Relaxed crystal structures

ScZr2Ta3C6 (C2/m), relaxed in r2SCAN:
{"group": "C2/m", "cell": {"a": 5.57, "b": 9.652, "c": 5.618, "beta": 109.26}, "sites": [["Ta", "2a", 0, 0, 0], ["Ta", "4g", 0, 0.3348, 0], ["Sc", "2d", 0, 0.5, 0.5], ["Zr", "4h", 0, 0.1668, 0.5], ["C", "4i", 0.2548, 0, 0.7644], ["C", "8j", 0.2452, 0.1665, 0.2355]]}

YZr2Ta3C6 (C2/m), relaxed in r2SCAN:
{"group": "C2/m", "cell": {"a": 5.638, "b": 9.766, "c": 5.701, "beta": 109.23}, "sites": [["Ta", "2a", 0, 0, 0], ["Ta", "4g", 0, 0.3337, 0], ["Y", "2d", 0, 0.5, 0.5], ["Zr", "4h", 0, 0.1668, 0.5], ["C", "4i", 0.2487, 0, 0.7696], ["C", "8j", 0.2394, 0.1704, 0.2297]]}

ZrTaSi4 (F222), relaxed in r2SCAN:
{"group": "F222", "cell": {"a": 8.514, "b": 4.945, "c": 8.769}, "sites": [["Zr", "4a", 0, 0, 0], ["Ta", "4c", 0.25, 0.25, 0.25], ["Si", "8e", 0.3483, 0, 0], ["Si", "8j", 0.5963, 0.25, 0.25]]}

ScZrTa2C4 (P2/m), relaxed in r2SCAN:
{"group": "P2/m", "cell": {"a": 5.558, "b": 3.212, "c": 5.614, "beta": 109.18}, "sites": [["Ta", "1a", 0, 0, 0], ["Ta", "1e", 0.5, 0.5, 0], ["Sc", "1f", 0, 0.5, 0.5], ["Zr", "1g", 0.5, 0, 0.5], ["C", "2m", 0.2553, 0, 0.7656], ["C", "2n", 0.755, 0.5, 0.764]]}

MgZr2Ta3C6 (C2/m), relaxed in r2SCAN:
{"group": "C2/m", "cell": {"a": 5.552, "b": 9.606, "c": 5.625, "beta": 109.24}, "sites": [["Ta", "2a", 0, 0, 0], ["Ta", "4g", 0, 0.3354, 0], ["Mg", "2d", 0, 0.5, 0.5], ["Zr", "4h", 0, 0.1674, 0.5], ["C", "4i", 0.2529, 0, 0.7668], ["C", "8j", 0.2434, 0.1679, 0.2343]]}

ZrTaN2 (R-3m), relaxed in r2SCAN:
{"group": "R-3m", "cell": {"a": 3.172, "c": 15.517}, "sites": [["Zr", "3a", 0, 0, 0], ["Ta", "3b", 0, 0, 0.5], ["N", "6c", 0, 0, 0.2453]]}

MgZr2Ta3C6 (P-3m1), relaxed in r2SCAN:
{"group": "P-3m1", "cell": {"a": 3.219, "c": 15.86}, "sites": [["Mg", "1a", 0, 0, 0], ["Ta", "2d", "1/3", "2/3", 0.1599], ["Zr", "2d", "1/3", "2/3", 0.6683], ["Ta", "1b", 0, 0, 0.5], ["C", "2d", "1/3", "2/3", 0.9086], ["C", "2c", 0, 0, 0.245], ["C", "2d", "1/3", "2/3", 0.4207]]}
